Relaxed crystal structures

Hf2ReAg (Fm-3m), relaxed in r2SCAN:
{"group": "Fm-3m", "cell": {"a": 6.642}, "sites": [["Ag", "4a", 0, 0, 0], ["Hf", "8c", 0.25, 0.25, 0.25], ["Re", "4b", 0.5, 0.5, 0.5]]}

Hf3Cr2Ga6 (Pmmn), relaxed in r2SCAN:
{"group": "Pmmn", "origin": 2, "cell": {"a": 5.373, "b": 8.762, "c": 7.786}, "sites": [["Hf", "2a", 0.25, 0.25, 0.2341], ["Hf", "4e", 0.25, 0.5319, 0.6417], ["Cr", "4c", 0, 0, 0], ["Ga", "2a", 0.25, 0.25, 0.8726], ["Ga", "2b", 0.25, 0.75, 0.9167], ["Ga", "4e", 0.25, 0.558, 0.2728], ["Ga", "4f", 0.0092, 0.25, 0.551]]}

Hf2ZrSb (I-4), relaxed in r2SCAN:
{"group": "I-4", "cell": {"a": 11.272, "c": 5.682}, "sites": [["Hf", "8g", 0.0797, 0.1062, 0.2041], ["Zr", "8g", 0.3561, 0.026, 0.9743], ["Hf", "8g", 0.1835, 0.2152, 0.7618], ["Sb", "8g", 0.2886, 0.0363, 0.4717]]}
